Relaxed point defects in AgAu3Sc4O8 (Pmma)

Each is one defect in a periodic cell, named by the atoms that it adds and removes. Nearby atoms may have rearranged, and its site needn't be the most stable one. Unless it was free, the lattice is the bulk crystal's, which may come from another functional.

O in place of one Au atom (Ag8Au23O65Sc32, charge -3), loosely relaxed in r2SCAN:
128
Lattice="0 -12.8972 0 0 -6.4486 -11.1706 12.2529 -6.4486 0" pbc="T T T"
Sc 6.114 -22.541 -11.161
Sc 12.132 -22.527 -11.155
Sc 6.122 -19.312 -11.162
Sc 6.14 -16.086 -11.145
Sc 0.095 -12.858 -11.147
Sc 6.037 -12.858 -11.135
O 7.141 -20.951 -10.263
Au 9.162 -20.889 -10.279
O 11.169 -20.842 -10.301
O 7.172 -17.707 -10.259
Au 9.209 -17.699 -10.258
O 11.243 -17.681 -10.263
Au 9.16 -14.489 -10.278
O 11.171 -14.543 -10.288
O 7.143 -14.448 -10.281
O 7.159 -11.236 -10.263
O 11.243 -24.161 -10.242
Au 9.21 -11.256 -10.234
Ag 3.09 -15.924 -9.718
Ag 3.095 -19.618 -9.49
O 0.9 -15.894 -9.46
O 0.924 -6.622 -9.464
O 5.218 -19.33 -9.32
O 5.224 -16.067 -9.317
O 5.172 -12.854 -9.301
O 0.977 -12.85 -9.327
O 1.027 -9.642 -9.322
Au 3.067 -9.639 -9.305
O 5.114 -9.64 -9.298
O 2.504 -17.692 -8.455
Sc 6.165 -20.901 -8.373
Sc 0.553 -17.704 -8.402
Sc 6.086 -17.698 -8.381
Sc 0.009 -14.435 -8.42
Sc 6.103 -14.438 -8.401
Sc 12.185 -14.444 -8.394
Sc 0.073 -11.301 -8.408
Sc 6.114 -11.3 -8.395
O 11.296 -22.55 -7.461
Ag 9.267 -12.765 -7.485
O 11.374 -12.806 -7.465
Au 9.256 -9.659 -7.465
O 7.109 -19.306 -7.422
Ag 9.196 -19.288 -7.432
O 11.278 -19.279 -7.423
O 7.161 -16.083 -7.423
Au 9.194 -16.093 -7.438
O 11.227 -16.115 -7.446
O 7.142 -12.857 -7.423
O 7.193 -9.642 -7.443
O 5.15 -17.69 -6.47
O 1.033 -14.485 -6.508
Au 3.064 -14.48 -6.477
O 5.102 -14.478 -6.505
O 1.051 -11.238 -6.505
Au 3.081 -11.244 -6.502
O 5.115 -11.241 -6.511
O 1.023 -8.038 -6.518
Au 3.064 -8.019 -6.51
O 5.112 -8.037 -6.515
O 1.034 -4.785 -6.258
Au 3.105 -17.709 -6.221
Sc 12.193 -22.538 -5.605
Sc 6.125 -19.304 -5.582
Sc 6.129 -16.086 -5.586
Sc 0.016 -12.864 -5.609
Sc 6.141 -12.866 -5.602
Sc 12.219 -12.849 -5.6
Sc 0.008 -9.636 -5.609
Sc 6.14 -9.638 -5.603
O 11.212 -20.901 -4.663
Au 9.205 -17.698 -4.655
O 11.238 -17.688 -4.674
O 7.154 -14.476 -4.653
Au 9.186 -14.476 -4.663
O 11.214 -14.501 -4.671
O 7.133 -11.239 -4.654
O 7.153 -8.041 -4.657
Au 9.184 -8.016 -4.659
O 7.171 -17.688 -4.637
Au 9.16 -11.253 -4.64
O 11.176 -11.243 -4.623
Au 3.054 -16.077 -3.713
O 5.118 -16.083 -3.708
O 0.972 -12.859 -3.743
Ag 3.063 -12.875 -3.739
O 5.158 -12.863 -3.743
O 1.023 -9.631 -3.736
Au 3.063 -9.632 -3.734
O 5.106 -9.631 -3.733
O 0.944 -6.423 -3.722
Ag 3.057 -6.386 -3.749
O 5.179 -6.418 -3.717
O 0.998 -3.175 -3.712
Sc 12.249 -20.906 -2.807
Sc 6.136 -17.724 -2.785
Sc 6.119 -14.454 -2.793
Sc 12.235 -14.441 -2.794
Sc 0.012 -11.266 -2.801
Sc 6.103 -11.268 -2.791
Sc 12.247 -11.273 -2.799
Sc 6.134 -8.001 -2.781
O 11.255 -19.307 -1.902
O 7.138 -16.08 -1.852
Au 9.172 -16.084 -1.884
O 11.2 -16.089 -1.922
O 7.09 -12.856 -1.856
O 7.144 -9.648 -1.87
Au 9.184 -9.642 -1.871
O 11.219 -9.637 -1.865
Ag 9.172 -6.408 -1.855
O 11.281 -12.853 -1.841
Ag 9.19 -12.847 -1.844
O 7.085 -6.414 -1.827
Au 3.048 -14.481 -0.969
O 1.016 -8.046 -0.964
Au 3.046 -8.018 -0.992
O 1.04 -4.774 -0.951
Au 3.063 -4.78 -0.957
O 1.008 -1.587 -0.96
O 5.095 -14.485 -0.934
Au 3.036 -11.26 -0.941
O 0.997 -11.239 -0.934
O 5.085 -11.244 -0.923
O 5.082 -8.046 -0.94
O 5.09 -4.778 -0.934
Sc 12.173 -6.416 -0.006
Sc 0.016 -3.189 -0.005

O in place of one Au atom (Ag8Au23O65Sc32, charge -2, atomic moments summing to 0.9 μB), loosely relaxed in r2SCAN:
128
Lattice="0 -12.8972 0 0 -6.4486 -11.1706 12.2529 -6.4486 0" pbc="T T T"
Sc 6.116 -22.54 -11.168
Sc 12.145 -22.533 -11.156
Sc 6.15 -16.085 -11.156
Sc 0.095 -12.861 -11.14
Sc 6.043 -12.859 -11.133
O 7.149 -20.947 -10.268
Au 9.174 -20.9 -10.272
O 11.187 -20.867 -10.286
O 7.17 -17.707 -10.257
Au 9.21 -17.697 -10.258
O 11.246 -17.68 -10.266
O 7.15 -14.457 -10.281
Au 9.171 -14.484 -10.271
O 11.19 -14.527 -10.275
O 7.16 -11.232 -10.269
O 11.247 -24.157 -10.219
Au 9.209 -11.25 -10.234
Ag 3.083 -15.956 -9.69
Ag 3.09 -19.568 -9.549
O 0.939 -15.951 -9.439
O 0.945 -6.555 -9.435
O 5.204 -19.33 -9.333
O 5.201 -16.067 -9.333
O 0.986 -12.856 -9.324
O 5.16 -12.856 -9.31
O 1.033 -9.632 -9.319
Au 3.073 -9.648 -9.303
O 5.116 -9.633 -9.304
Sc 6.166 -20.902 -8.381
Sc 0.468 -17.7 -8.37
Sc 6.078 -17.698 -8.391
Sc 0.031 -14.432 -8.422
Sc 6.094 -14.425 -8.41
Sc 12.207 -14.443 -8.394
Sc 0.07 -11.306 -8.412
Sc 6.108 -11.31 -8.404
O 2.572 -17.677 -8.295
O 11.304 -22.57 -7.472
O 11.229 -16.104 -7.455
Ag 9.261 -12.773 -7.486
O 11.376 -12.795 -7.467
Au 9.255 -9.659 -7.465
O 7.191 -9.644 -7.451
O 7.1 -19.294 -7.431
Ag 9.196 -19.281 -7.433
O 11.285 -19.294 -7.425
O 7.149 -16.089 -7.439
Au 9.19 -16.087 -7.445
O 7.14 -12.86 -7.423
O 5.104 -17.684 -6.471
O 1.026 -14.494 -6.5
Au 3.058 -14.47 -6.504
O 5.097 -14.48 -6.507
O 1.048 -11.238 -6.509
Au 3.079 -11.247 -6.511
O 5.113 -11.24 -6.516
O 1.02 -8.028 -6.513
Au 3.061 -8.027 -6.513
O 5.107 -8.036 -6.522
O 1.025 -4.782 -6.268
Au 3.064 -17.668 -6.218
Sc 6.125 -19.307 -5.592
Sc 6.14 -16.082 -5.594
Sc 0.019 -12.862 -5.608
Sc 6.135 -12.865 -5.606
Sc 12.195 -12.86 -5.583
Sc 0.008 -9.64 -5.61
Sc 6.137 -9.639 -5.609
Sc 12.165 -9.628 -5.59
O 11.207 -20.898 -4.656
O 7.162 -17.691 -4.652
Au 9.2 -17.695 -4.661
O 11.234 -17.69 -4.675
O 7.152 -14.479 -4.657
Au 9.184 -14.476 -4.661
O 11.214 -14.504 -4.665
O 7.133 -11.24 -4.66
O 7.146 -8.035 -4.664
Au 9.177 -8.008 -4.659
Au 9.159 -11.25 -4.64
O 11.178 -11.243 -4.62
Au 3.053 -16.087 -3.718
O 5.105 -16.089 -3.725
O 0.973 -12.861 -3.741
Ag 3.063 -12.862 -3.748
O 5.155 -12.865 -3.745
O 1.022 -9.637 -3.736
Au 3.063 -9.633 -3.734
O 5.106 -9.634 -3.738
O 0.958 -6.424 -3.73
Ag 3.058 -6.412 -3.725
O 5.16 -6.415 -3.734
O 1.006 -3.18 -3.719
Sc 12.251 -20.901 -2.8
Sc 6.135 -17.724 -2.789
Sc 6.118 -14.453 -2.797
Sc 12.245 -14.449 -2.789
Sc 0.009 -11.268 -2.803
Sc 6.107 -11.27 -2.796
Sc 12.252 -11.276 -2.791
Sc 6.127 -8.004 -2.787
O 11.258 -19.307 -1.89
O 7.137 -16.082 -1.865
Au 9.174 -16.084 -1.883
O 11.205 -16.092 -1.909
O 7.095 -12.86 -1.864
O 7.147 -9.646 -1.88
Au 9.189 -9.64 -1.873
O 11.227 -9.637 -1.867
Ag 9.17 -6.408 -1.858
O 11.291 -12.859 -1.84
Ag 9.197 -12.85 -1.843
O 7.08 -6.416 -1.839
Au 3.051 -14.491 -0.977
O 1.022 -8.053 -0.955
Au 3.051 -8.021 -0.968
O 1.014 -1.582 -0.954
O 5.094 -14.486 -0.941
Au 3.042 -11.252 -0.942
O 1.003 -11.24 -0.933
O 5.088 -11.244 -0.928
O 5.085 -8.047 -0.942
O 1.042 -4.776 -0.947
Au 3.066 -4.788 -0.946
O 5.091 -4.78 -0.939
Sc 6.131 -12.864 -0.001
Sc 12.177 -6.41 -0.002
Sc 0.019 -3.188 -0.004

Ag in place of one O atom (Ag9Au24O63Sc32, charge +1), loosely relaxed in r2SCAN:
128
Lattice="0 -12.8972 0 0 -6.4486 -11.1706 12.2529 -6.4486 0" pbc="T T T"
Sc 6.148 -19.34 -11.15
Sc 6.119 -16.122 -11.155
Sc 12.213 -16.126 -11.159
Sc 6.106 -12.9 -11.163
Sc 6.11 -9.675 -11.169
Sc 12.213 -19.336 -11.147
O 11.194 -24.174 -10.282
O 7.144 -20.978 -10.243
Au 9.177 -20.97 -10.226
O 11.215 -20.97 -10.215
O 7.134 -17.718 -10.226
Au 9.166 -17.727 -10.226
O 11.208 -17.718 -10.22
O 7.14 -14.515 -10.237
Au 9.175 -14.506 -10.23
O 11.215 -14.504 -10.225
O 7.134 -11.276 -10.242
Au 9.156 -11.29 -10.25
Ag 3.116 -19.452 -10.01
O 5.145 -19.361 -9.312
Au 3.038 -16.157 -9.281
O 0.987 -16.135 -9.308
O 5.074 -16.117 -9.294
O 0.961 -12.89 -9.306
Ag 3.059 -12.889 -9.338
O 5.15 -12.89 -9.303
O 1.01 -9.654 -9.297
Au 3.053 -9.662 -9.301
O 5.091 -9.675 -9.297
O 0.961 -6.447 -9.34
Sc 12.115 -24.169 -8.487
Sc 6.126 -20.941 -8.369
Sc 12.246 -17.749 -8.364
Sc 0.005 -14.468 -8.362
Sc 6.126 -14.484 -8.367
Sc 12.227 -14.51 -8.368
Sc 6.13 -11.306 -8.366
Sc 6.061 -17.755 -8.323
O 7.194 -9.68 -7.451
Ag 2.381 -6.076 -7.528
O 11.314 -22.602 -7.371
O 7.078 -19.367 -7.426
Ag 9.166 -19.342 -7.44
O 11.259 -19.333 -7.431
O 7.136 -16.1 -7.444
Au 9.169 -16.104 -7.444
O 11.213 -16.117 -7.433
O 7.121 -12.893 -7.435
Ag 9.236 -12.884 -7.393
O 11.381 -12.841 -7.373
Au 9.241 -9.702 -7.412
O 5.116 -17.707 -6.492
O 5.08 -14.474 -6.501
O 1.013 -14.397 -6.489
Au 3.053 -14.308 -6.51
O 1.024 -11.275 -6.492
Au 3.077 -11.309 -6.502
O 5.117 -11.273 -6.491
O 1.024 -8.159 -6.468
O 5.099 -8.136 -6.492
Au 3.08 -8.365 -6.406
Au 2.568 -16.935 -6.131
Sc 6.071 -19.31 -5.587
Sc 12.207 -19.302 -5.561
Sc 6.082 -16.151 -5.596
Sc 12.219 -16.154 -5.56
Sc 6.158 -12.898 -5.574
Sc 6.202 -9.675 -5.572
Sc 0.025 -16.014 -5.505
Sc 12.219 -12.996 -5.483
O 7.151 -14.529 -4.66
Au 9.265 -11.276 -4.684
O 11.334 -11.255 -4.722
O 11.208 -20.951 -4.647
O 7.126 -17.719 -4.626
Au 9.151 -17.729 -4.628
O 11.189 -17.713 -4.627
Au 9.176 -14.513 -4.643
O 11.217 -14.534 -4.621
O 7.216 -11.285 -4.643
Au 9.164 -8.052 -4.642
O 7.139 -8.05 -4.636
Ag 3.041 -6.213 -4.383
O 5.078 -16.1 -3.697
O 0.942 -12.888 -3.71
Ag 3.057 -12.863 -3.696
O 5.165 -12.888 -3.732
O 1.021 -9.684 -3.707
Au 3.066 -9.701 -3.707
O 5.105 -9.694 -3.736
O 0.965 -6.463 -3.697
O 5.104 -6.443 -3.732
Au 3.049 -16.052 -3.579
O 1.001 -3.161 -3.619
Sc 12.232 -17.742 -2.774
Sc 6.142 -14.488 -2.793
Sc 6.142 -11.302 -2.785
Sc 0.041 -8.042 -2.75
Sc 6.058 -8.027 -2.795
Sc 12.185 -8.013 -2.754
Sc 0.016 -4.859 -2.767
Sc 6.081 -4.866 -2.785
O 7.137 -16.132 -1.85
O 7.125 -9.654 -1.855
Au 9.159 -9.674 -1.854
O 11.246 -19.321 -1.818
Au 9.176 -16.12 -1.848
O 11.222 -16.102 -1.847
O 7.1 -12.897 -1.836
Ag 9.189 -12.898 -1.84
O 11.282 -12.895 -1.839
O 11.198 -9.684 -1.846
O 7.053 -6.452 -1.847
Ag 9.145 -6.443 -1.843
Au 3.05 -14.607 -1.04
Au 3.06 -11.209 -0.999
O 5.084 -14.522 -0.936
O 1.022 -11.262 -0.923
O 5.092 -11.272 -0.93
O 1.021 -8.055 -0.887
Au 3.053 -8.053 -0.894
O 5.076 -8.074 -0.903
O 1.007 -4.824 -0.895
Au 3.042 -4.849 -0.899
O 5.071 -4.827 -0.904
O 1.007 -1.633 -0.928
Sc 12.251 -16.095 -0.009
Sc 0.002 -0.009 -0.016

Ag in place of one O atom (Ag9Au24O63Sc32, charge +3), loosely relaxed in r2SCAN:
128
Lattice="0 -12.8972 0 0 -6.4486 -11.1706 12.2529 -6.4486 0" pbc="T T T"
Sc 6.167 -16.115 -11.161
Sc 6.117 -12.894 -11.169
O 7.17 -17.756 -10.262
O 7.158 -14.494 -10.251
Au 9.188 -14.499 -10.254
O 11.225 -14.521 -10.255
O 7.17 -11.267 -10.253
O 11.279 -24.143 -10.212
O 7.147 -20.962 -10.245
Au 9.179 -20.984 -10.241
O 11.241 -21.016 -10.237
Au 9.207 -17.767 -10.25
O 11.252 -17.758 -10.229
Au 9.208 -11.266 -10.231
Ag 2.395 -14.787 -9.37
Ag 3.023 -19.777 -9.269
O 5.122 -19.352 -9.314
Au 3.256 -17.193 -9.345
O 5.171 -16.115 -9.318
O 0.942 -12.986 -9.262
O 5.153 -12.883 -9.318
O 1.033 -9.67 -9.328
O 5.098 -9.665 -9.305
Au 3.071 -9.589 -9.322
O 0.937 -6.487 -9.287
Ag 3.104 -12.256 -9.249
Sc 6.127 -20.936 -8.37
Sc 6.192 -17.738 -8.381
Sc 6.107 -14.491 -8.387
Sc 12.227 -14.549 -8.377
Sc 0.045 -11.276 -8.37
Sc 6.162 -11.309 -8.375
Sc 11.885 -20.796 -8.28
Sc 12.103 -11.469 -8.308
O 11.264 -22.611 -7.514
O 11.224 -16.154 -7.458
Au 9.199 -9.687 -7.477
O 7.068 -19.352 -7.421
Ag 9.126 -19.241 -7.351
O 11.202 -19.215 -7.369
O 7.147 -16.109 -7.418
Au 9.179 -16.125 -7.442
Ag 9.142 -12.962 -7.382
O 11.233 -12.974 -7.398
O 7.069 -12.903 -7.419
O 7.164 -9.665 -7.443
Au 3.043 -17.724 -6.56
O 0.961 -14.51 -6.616
Au 3.002 -14.52 -6.583
O 1.013 -4.853 -6.566
O 5.068 -17.717 -6.533
O 5.032 -14.521 -6.526
O 1.035 -11.269 -6.495
Au 3.066 -11.257 -6.474
O 5.091 -11.259 -6.514
O 1.014 -8.1 -6.506
Au 3.05 -8.087 -6.481
O 5.081 -8.081 -6.504
Sc 6.102 -16.116 -5.583
Sc 12.193 -16.134 -5.578
Sc 0.032 -12.888 -5.556
Sc 6.089 -12.894 -5.583
Sc 6.144 -9.67 -5.576
Sc 0.023 -6.479 -5.561
Sc 6.092 -6.449 -5.579
Sc 0.014 -3.236 -5.594
O 11.231 -20.979 -4.698
O 7.129 -17.722 -4.666
O 7.126 -14.514 -4.667
Au 9.167 -14.506 -4.653
O 11.218 -14.514 -4.651
O 7.147 -11.286 -4.657
Au 9.185 -11.291 -4.672
O 11.232 -11.284 -4.692
O 7.146 -8.059 -4.655
Au 9.185 -8.066 -4.668
O 11.22 -17.753 -4.648
Au 9.17 -17.744 -4.645
Au 3.045 -16.128 -3.759
O 5.073 -16.121 -3.729
O 0.983 -12.93 -3.732
Ag 3.064 -12.905 -3.694
O 5.135 -12.89 -3.727
O 1.026 -9.684 -3.737
Au 3.063 -9.688 -3.704
O 5.091 -9.675 -3.721
O 0.981 -6.446 -3.734
Ag 3.063 -6.434 -3.736
O 5.134 -6.45 -3.729
O 1.01 -3.234 -3.747
Sc 6.112 -14.484 -2.795
Sc 0.032 -11.338 -2.827
Sc 6.126 -11.303 -2.789
Sc 12.216 -11.31 -2.802
Sc 12.202 -8.059 -2.8
Sc 0.03 -8.035 -2.828
Sc 6.12 -8.04 -2.789
Sc 6.115 -4.858 -2.793
O 11.174 -16.136 -1.985
O 7.116 -16.119 -1.864
Au 9.137 -16.131 -1.912
Ag 9.184 -12.905 -1.86
O 7.14 -9.67 -1.869
Au 9.174 -9.682 -1.872
O 11.217 -9.689 -1.871
Ag 9.184 -6.455 -1.855
O 7.082 -6.448 -1.85
O 11.293 -19.339 -1.842
O 7.081 -12.898 -1.845
O 11.295 -12.926 -1.844
Au 3.049 -14.527 -0.958
O 5.076 -14.522 -0.924
O 5.063 -11.264 -0.914
O 0.994 -11.221 -0.907
Au 3.03 -11.241 -0.919
O 0.997 -8.148 -0.905
Au 3.04 -8.114 -0.923
O 5.066 -8.079 -0.913
O 1.018 -4.844 -0.929
Au 3.051 -4.836 -0.942
O 5.078 -4.823 -0.919
O 1.015 -1.637 -0.938
Sc 11.992 -16.137 -0.187
Sc 6.106 -12.902 -0.004
Sc 12.209 -9.684 -0.018
Sc 0.011 -6.453 -0.014
Sc 6.124 -3.223 -0.002
Sc 0.026 -0.022 -0.009

Ag in place of one O atom (Ag9Au24O63Sc32, charge -1), loosely relaxed in r2SCAN:
128
Lattice="0 -12.8972 0 0 -6.4486 -11.1706 12.2529 -6.4486 0" pbc="T T T"
Sc 6.074 -19.358 -11.151
Sc 6.137 -16.14 -11.156
Sc 6.108 -12.912 -11.163
Sc 6.096 -9.684 -11.165
O 11.174 -24.143 -10.387
O 7.13 -20.976 -10.254
Au 9.168 -20.939 -10.253
O 11.205 -20.92 -10.262
O 7.142 -17.751 -10.252
Au 9.173 -17.73 -10.255
O 11.208 -17.695 -10.267
O 11.214 -14.47 -10.275
Au 9.146 -11.279 -10.293
O 7.144 -14.526 -10.237
Au 9.179 -14.491 -10.248
O 7.123 -11.286 -10.24
Au 3.056 -16.077 -9.466
O 0.994 -16.049 -9.457
O 0.972 -12.851 -9.354
O 1 -9.64 -9.355
O 0.911 -6.379 -9.364
O 5.122 -19.353 -9.294
O 5.089 -16.13 -9.321
Ag 3.059 -12.858 -9.337
O 5.142 -12.91 -9.311
Au 3.045 -9.67 -9.334
O 5.089 -9.698 -9.312
Ag 3.016 -19.194 -9.073
Sc 12.005 -11.28 -8.482
Sc 12.242 -17.713 -8.404
Sc 6.108 -14.499 -8.368
Sc 0.047 -14.444 -8.412
Sc 6.11 -11.324 -8.365
Sc 6.123 -8.06 -8.375
Sc 0.011 -7.998 -8.405
Sc 6.137 -17.775 -8.335
O 11.211 -22.5 -7.496
O 11.272 -19.313 -7.476
O 7.162 -16.084 -7.476
Au 9.185 -16.088 -7.481
O 11.212 -16.093 -7.496
O 7.127 -12.913 -7.45
O 7.148 -9.72 -7.466
Au 9.174 -9.673 -7.491
O 7.091 -19.402 -7.423
Ag 9.178 -19.353 -7.444
Ag 9.257 -12.911 -7.38
O 11.396 -12.833 -7.357
Ag 1.944 -16.886 -7.086
Au 3.092 -8.352 -6.593
O 1.039 -8.183 -6.6
O 5.227 -17.684 -6.537
O 5.099 -14.505 -6.492
O 1.002 -14.405 -6.503
Au 3.061 -14.389 -6.469
Au 3.067 -11.301 -6.518
O 5.119 -11.32 -6.488
O 1.014 -11.238 -6.541
O 5.141 -8.193 -6.538
Au 3.094 -5.752 -5.751
Sc 12.241 -19.272 -5.615
Sc 6.133 -16.163 -5.594
Sc 12.201 -16.082 -5.615
Sc 6.19 -12.924 -5.581
Sc 6.172 -9.704 -5.577
Sc 12.053 -9.577 -5.575
Sc 5.983 -6.451 -5.589
Sc 0.363 -6.434 -5.595
O 11.316 -11.303 -4.763
Au 9.174 -17.727 -4.657
O 11.207 -17.679 -4.673
Au 9.237 -14.467 -4.687
O 11.282 -14.425 -4.735
Au 9.262 -11.313 -4.708
O 7.142 -8.081 -4.67
Au 9.16 -8.021 -4.655
O 11.19 -20.859 -4.642
O 7.152 -17.758 -4.64
O 7.196 -14.534 -4.643
O 7.212 -11.303 -4.639
Au 3.045 -16.157 -3.803
O 0.981 -12.846 -3.771
O 1.013 -9.624 -3.751
O 0.981 -3.185 -3.784
O 5.105 -16.143 -3.729
Ag 3.076 -12.881 -3.743
O 5.173 -12.907 -3.749
Au 3.064 -9.658 -3.728
O 5.117 -9.692 -3.718
O 5.231 -6.483 -3.637
O 0.935 -6.431 -3.607
Ag 3.086 -6.584 -3.213
Sc 6.114 -14.51 -2.8
Sc 0.056 -14.447 -2.816
Sc 12.172 -14.444 -2.826
Sc 0.009 -11.264 -2.83
Sc 6.129 -11.324 -2.789
Sc 12.232 -11.275 -2.825
Sc 6.182 -8.058 -2.784
Sc 6.155 -4.878 -2.786
O 11.303 -19.317 -1.892
Au 9.166 -16.109 -1.879
O 11.199 -16.101 -1.918
Au 9.195 -9.668 -1.873
O 11.227 -9.62 -1.9
O 7.135 -16.122 -1.842
O 7.068 -12.918 -1.831
Ag 9.147 -12.884 -1.829
O 11.225 -12.849 -1.84
O 7.162 -9.709 -1.842
O 7.129 -6.464 -1.794
Ag 9.214 -6.444 -1.837
Au 3.058 -11.28 -0.955
O 1.025 -11.23 -0.967
O 1.004 -8.031 -0.959
Au 3.054 -14.506 -0.944
O 5.08 -14.532 -0.93
O 5.09 -11.281 -0.927
Au 3.049 -8.107 -0.87
O 5.094 -8.097 -0.913
O 1.005 -4.781 -0.943
Au 3.046 -4.789 -0.905
O 5.084 -4.841 -0.919
O 1.024 -1.603 -0.942
Sc 12.213 -16.069 -0.065
Sc 0.03 -12.866 -0.051
Sc 12.238 -12.859 -0.029
Sc 12.207 -9.64 -0.024

Ag in place of one O atom (Ag9Au24O63Sc32, charge -3), loosely relaxed in r2SCAN:
128
Lattice="0 -12.8972 0 0 -6.4486 -11.1706 12.2529 -6.4486 0" pbc="T T T"
Sc 6.272 -16.123 -11.155
Sc 12.164 -16.113 -11.161
Sc 0.129 -12.921 -11.167
Sc 6.081 -12.866 -11.163
O 11.604 -24.039 -10.445
O 11.623 -21.101 -10.42
O 6.993 -20.983 -10.308
O 7.191 -17.799 -10.264
O 11.248 -17.758 -10.25
Au 3.005 -16.186 -10.292
O 11.241 -14.464 -10.251
O 7.184 -14.448 -10.257
O 6.982 -11.266 -10.297
Au 9.219 -17.842 -10.237
Au 9.211 -14.391 -10.232
Au 9.156 -20.803 -9.471
O 5.254 -16.131 -9.388
Au 9.114 -11.312 -9.36
O 5.078 -19.296 -9.345
O 5.062 -12.953 -9.346
O 0.984 -9.659 -9.335
Au 3.004 -9.658 -9.333
O 5.006 -9.667 -9.34
Ag 2.977 -18.986 -9.212
Ag 2.966 -13.518 -9.21
O 0.895 -12.877 -9.239
O 0.882 -6.443 -9.235
Sc 11.715 -20.774 -8.465
Sc 11.656 -11.456 -8.488
Sc 6.096 -20.946 -8.421
Sc 6.096 -17.74 -8.417
Sc 6.071 -14.506 -8.418
Sc 0.04 -11.277 -8.359
Sc 6.07 -11.307 -8.42
Sc 0.025 -8.053 -8.357
Ag 1.841 -16.131 -8.063
O 11.807 -22.576 -7.588
Au 9.181 -16.129 -7.459
O 6.891 -9.683 -7.45
O 6.992 -19.326 -7.434
O 7.151 -16.122 -7.436
O 11.214 -16.117 -7.443
O 6.985 -12.925 -7.44
O 11.251 -19.152 -7.316
O 11.235 -13.07 -7.313
Au 9.243 -9.502 -7.302
Ag 9.11 -19.265 -7.178
Ag 9.096 -13.067 -7.236
O 5.11 -17.699 -6.493
O 5.099 -14.55 -6.485
Au 3.031 -11.269 -6.474
O 5.035 -11.331 -6.486
O 1.019 -11.221 -6.468
O 1.015 -8.108 -6.474
Au 3.031 -8.072 -6.483
O 5.038 -8.023 -6.492
Au 3.107 -17.856 -6.345
O 1.076 -14.406 -6.328
Au 3.093 -14.387 -6.346
O 1.096 -4.928 -6.301
Sc 0.093 -16.119 -5.581
Sc 6.152 -16.125 -5.594
Sc 12.207 -16.114 -5.575
Sc 0.006 -12.872 -5.561
Sc 6.111 -12.899 -5.609
Sc 6.038 -9.677 -5.641
Sc 0.007 -6.458 -5.562
Sc 6.105 -6.453 -5.608
Au 9.185 -11.231 -4.751
O 11.218 -20.989 -4.666
O 7.153 -17.733 -4.665
O 7.155 -14.517 -4.666
O 7.151 -11.262 -4.715
O 11.216 -11.242 -4.675
O 7.148 -8.088 -4.705
Au 9.184 -8.106 -4.717
Au 9.173 -17.733 -4.639
O 11.194 -17.708 -4.644
Au 9.175 -14.503 -4.639
O 11.196 -14.522 -4.642
Au 3.088 -16.121 -3.712
O 5.13 -16.125 -3.727
O 0.955 -12.895 -3.713
Ag 3.064 -12.897 -3.739
O 5.173 -12.901 -3.731
O 0.998 -9.667 -3.737
Au 3.046 -9.668 -3.734
O 5.095 -9.677 -3.709
Ag 3.06 -6.461 -3.72
O 0.951 -6.442 -3.71
O 5.169 -6.449 -3.73
O 1.045 -3.22 -3.696
Sc 12.188 -17.762 -2.81
Sc 0 -14.483 -2.788
Sc 6.16 -14.495 -2.797
Sc 12.192 -14.47 -2.806
Sc 6.173 -11.308 -2.823
Sc 12.25 -11.303 -2.786
Sc 6.161 -8.042 -2.818
Sc 6.162 -4.859 -2.795
O 7.192 -16.125 -1.859
O 7.122 -12.91 -1.864
O 7.197 -9.675 -1.922
Au 9.212 -9.671 -1.903
O 11.231 -9.668 -1.88
O 7.117 -6.444 -1.86
O 11.274 -19.365 -1.83
Au 9.237 -16.122 -1.818
O 11.287 -16.117 -1.836
Ag 9.199 -12.91 -1.808
O 11.276 -12.871 -1.821
Ag 9.195 -6.456 -1.824
O 1.172 -11.414 -1.168
Au 3.187 -11.45 -1.179
O 1.169 -7.929 -1.155
Au 3.184 -7.916 -1.139
Au 3.046 -14.54 -0.981
O 5.064 -14.515 -1.014
O 5.187 -11.258 -0.975
O 5.186 -8.099 -0.965
Au 3.045 -4.801 -0.982
O 5.063 -4.834 -1.015
O 1.023 -4.772 -0.936
O 1.023 -1.666 -0.936
Sc 0.352 -9.673 -0.146
Sc 0.123 -12.861 -0.005
Sc 6.09 -12.933 -0.001
Sc 6.082 -3.228 -0.005
